Relaxed surfaces of ScC4W2Re2 (P3m1)

Miller indices refer to the conventional cell with roughly a = 2.9 Å, c = 13.3 Å. A slab's termination, or an adsorbate's site, needn't be the most stable one. Unless it was free, the lattice is the bulk crystal's, which may come from another functional.

A (0001) slab (8 C, 4 Re, 2 Sc and 4 W atoms), relaxed in r2SCAN with the first 8 atoms held:
18
Lattice="2.9374 0 0 0 5.0878 0 0 0 28.1754" pbc="T T F"
C 0 1.696 11.649
C 1.469 4.24 11.649
W 1.469 0.848 13.006
W 0 3.392 13.006
C 0 1.696 14.492
C 1.469 4.24 14.492
Re 1.469 0.848 15.814
Re 0 3.392 15.814
Sc 0 5.066 7.653
C 0 1.674 8.935
C 1.469 4.193 8.875
W 0 3.363 10.14
W 1.469 0.86 10.153
Re 0 1.677 17.975
Re 1.469 4.275 18.038
C 1.469 0.849 19.207
C 0 3.431 19.228
Sc 1.469 2.536 20.474

A (0001) slab (4 C, 2 Re, 1 Sc and 2 W atoms), relaxed in r2SCAN with the first 3 atoms held:
9
Lattice="2.9374 0 0 -1.4687 2.5439 0 0 0 26.6724" pbc="T T F"
C 0 1.696 11.649
W 1.469 0.848 13.006
C 0 1.696 14.492
Sc 0 0 7.561
C 0 1.696 8.899
W 1.469 0.848 10.179
Re 1.469 0.848 15.808
Re 0 1.696 17.994
C 1.469 0.848 18.964

A (01-11) slab (20 C, 10 Re, 5 Sc and 10 W atoms), relaxed in r2SCAN with the first 15 atoms held:
45
Lattice="2.9374 0 0 -1.4687 13.517 0 0 0 27.2021" pbc="T T F"
C 0 2.08 11.663
W 1.469 6.283 11.721
W 1.469 3.487 12.257
Re 1.469 11.507 12.447
C 0 12.867 13.05
C 1.469 8.061 13.107
Sc 0 0.985 13.6
C 1.469 5.269 13.642
Re 0 9.519 13.691
C 1.469 2.559 14.161
W 0 6.761 14.22
W 0 3.966 14.755
Re 0 11.985 14.945
C 1.469 13.345 15.548
C 0 8.54 15.606
Re 1.469 10.507 7.684
C 0 11.849 7.866
C 1.469 7.198 8.41
Sc 1.469 13.512 8.419
Re 0 8.513 8.842
C 1.469 4.32 8.903
C 1.469 1.559 9.016
W 0 5.737 9.24
W 0 2.919 9.697
Re 0 11.046 9.955
C 1.469 12.392 10.491
C 0 7.584 10.715
Sc 1.469 0.48 11.06
C 0 4.793 11.17
Re 1.469 9.056 11.24
Sc 1.469 1.551 16.145
C 0 5.732 16.138
Re 1.469 10.001 16.124
W 1.469 7.258 16.679
C 0 3.076 16.776
W 1.469 4.493 17.31
Re 1.469 12.728 17.493
C 1.469 9.048 18.077
C 1.469 0.396 18.247
Re 0 10.522 18.254
C 1.469 6.305 18.603
Sc 0 2.054 18.839
W 0 7.833 19.055
C 1.469 3.669 19.432
W 0 5.066 19.681

A (01-12) slab (20 C, 10 Re, 5 Sc and 10 W atoms), relaxed in r2SCAN with the first 15 atoms held:
45
Lattice="2.9374 0 0 0 14.217 0 0 0 26.7437" pbc="T T F"
C 0 13.447 11.3
Sc 1.469 0.937 11.554
C 0 2.585 11.83
W 1.469 4.074 12.167
C 1.469 8.726 12.201
Re 0 10.264 12.52
C 1.469 6.071 13.218
Re 0 12.912 13.321
W 0 7.642 13.524
C 1.469 0.14 13.675
Sc 0 1.847 13.929
C 1.469 3.495 14.206
W 0 4.985 14.543
C 0 9.637 14.576
Re 1.469 11.175 14.895
C 1.469 7.179 7.757
Re 0 8.476 7.977
C 1.469 4.356 8.74
C 1.469 12.443 8.744
W 0 5.799 8.825
Re 0 11.084 8.766
Sc 0 14.183 9.041
C 1.469 1.618 9.332
W 0 3.084 9.751
C 0 7.84 9.921
Re 1.469 9.38 10.233
C 0 5.18 10.88
Re 1.469 12.019 10.956
W 1.469 6.74 11.18
C 0 6.956 15.602
Re 1.469 13.829 15.656
W 1.469 8.548 15.881
C 0 1.114 16.035
Sc 1.469 2.836 16.333
C 0 4.437 16.689
W 1.469 5.92 16.969
C 1.469 10.554 16.957
Re 0 12.077 17.122
Re 0 0.655 17.927
C 1.469 7.907 17.949
W 0 9.481 18.136
C 1.469 1.846 18.564
Sc 0 3.729 18.889
C 1.469 5.403 19.205
W 0 6.838 19.205

A (01-13) slab (20 C, 10 Re, 5 Sc and 10 W atoms), relaxed in r2SCAN with the first 14 atoms held:
45
Lattice="2.9374 0 0 -1.4687 15.3127 0 0 0 25.1974" pbc="T T F"
C 0 5.355 11.073
W 1.469 6.955 11.131
C 1.469 9.088 11.861
Re 0 10.657 11.937
Re 0 13.397 12.318
Sc 1.469 1.292 12.43
C 0 2.963 12.447
C 1.469 14.879 12.444
W 1.469 4.487 12.55
C 1.469 6.623 13.278
W 0 8.222 13.337
C 0 10.356 14.066
Re 1.469 11.925 14.143
Re 1.469 14.665 14.523
C 1.469 6.811 7.745
Re 0 8.157 7.719
C 1.469 12.236 7.807
Sc 0 13.942 7.834
C 0 0.511 7.878
Re 0 10.867 8.078
W 1.469 1.853 8.276
C 1.469 4.017 8.866
W 0 5.649 8.927
C 0 7.837 9.728
Re 1.469 9.407 9.794
Re 1.469 12.123 10.077
C 0 13.576 10.149
C 1.469 1.62 10.222
Sc 1.469 15.22 10.219
W 0 3.226 10.351
C 1.469 0.895 14.639
Sc 0 2.644 14.656
C 1.469 4.284 14.769
W 0 5.788 14.816
C 0 7.878 15.46
W 1.469 9.503 15.497
Re 0 13.125 16.208
C 1.469 11.61 16.287
Re 1.469 0.751 16.577
W 1.469 7.114 16.944
C 0 2.045 17.016
Sc 1.469 3.933 17.043
C 0 5.673 17.099
C 1.469 9.143 17.608
W 0 10.631 17.579

A (10-10) slab (20 C, 10 Re, 5 Sc and 10 W atoms), relaxed in r2SCAN with the first 14 atoms held:
45
Lattice="2.9374 0 0 0 13.2754 0 0 0 26.7715" pbc="T T F"
W 1.469 2.738 11.69
W 1.469 5.585 11.69
Re 1.469 8.392 11.69
C 1.469 11.801 11.69
Sc 0 0.028 12.538
C 1.469 1.468 13.386
C 1.469 4.227 13.386
C 1.469 7.07 13.386
Re 1.469 10.578 13.386
W 0 2.738 14.234
W 0 5.585 14.234
Re 0 8.392 14.234
C 0 11.801 14.234
Sc 1.469 0.028 15.082
Sc 0 0.051 7.302
C 1.469 1.411 8.091
Re 1.469 10.572 8.442
C 1.469 4.175 8.563
C 1.469 7.118 8.588
W 0 2.661 9.048
C 0 11.831 9.031
W 0 5.519 9.155
Re 0 8.335 9.234
Sc 1.469 13.259 9.938
C 0 1.466 10.78
Re 0 10.592 10.845
C 0 4.222 10.871
C 0 7.047 10.907
C 0 4.194 15.909
C 0 7.073 15.888
Re 0 10.632 15.901
C 0 1.451 16.008
W 1.469 5.585 16.716
Re 1.469 8.407 16.728
W 1.469 2.74 16.808
C 1.469 11.822 16.865
Sc 0 0.098 17.83
C 1.469 4.242 18.424
C 1.469 6.985 18.386
Re 1.469 10.533 18.449
C 1.469 1.515 18.705
Re 0 8.352 19.021
W 0 2.839 19.239
W 0 5.642 19.159
C 0 10.305 19.66

A (01-14) slab (24 C, 12 Re, 6 Sc and 12 W atoms), relaxed in r2SCAN with the first 18 atoms held:
54
Lattice="2.9374 0 0 0 16.7266 0 0 0 25.7248" pbc="T T F"
W 0 6.3 11.488
C 1.469 4.776 11.588
Sc 0 3.118 11.791
W 1.469 10.107 11.776
C 0 8.513 11.928
C 1.469 1.409 12.032
Re 0 13.883 12.086
Re 0 16.649 12.103
C 1.469 12.318 12.218
W 1.469 7.848 13.507
C 0 6.324 13.607
Sc 1.469 4.665 13.81
W 0 11.654 13.795
C 1.469 10.061 13.947
Re 1.469 1.47 14.122
C 0 2.956 14.051
Re 1.469 15.43 14.105
C 0 13.865 14.237
C 1.469 1.754 7.373
W 0 3.134 7.599
Sc 0 16.59 7.592
W 1.469 7.01 7.842
C 1.469 14.892 7.792
C 0 5.428 7.903
Re 0 10.797 8.185
Re 0 13.549 8.213
C 1.469 9.246 8.254
W 1.469 4.766 9.465
C 0 3.156 9.561
Sc 1.469 1.456 9.779
W 0 8.576 9.777
C 1.469 6.945 9.905
C 0 16.531 9.926
Re 1.469 15.069 10.035
Re 1.469 12.335 10.1
C 0 10.764 10.215
W 0 9.446 15.595
C 1.469 7.941 15.739
Sc 0 6.299 15.837
W 1.469 13.227 15.794
C 0 11.611 15.962
Re 0 0.227 16.057
Re 0 2.97 16.113
C 1.469 4.53 16.06
C 1.469 15.365 16.235
W 1.469 11.062 17.526
W 0 14.693 17.757
C 0 9.638 17.862
C 1.469 13.227 17.941
Re 1.469 1.604 17.961
Re 1.469 4.678 17.993
Sc 1.469 7.91 18.033
C 0 0.201 18.127
C 0 6.014 18.268
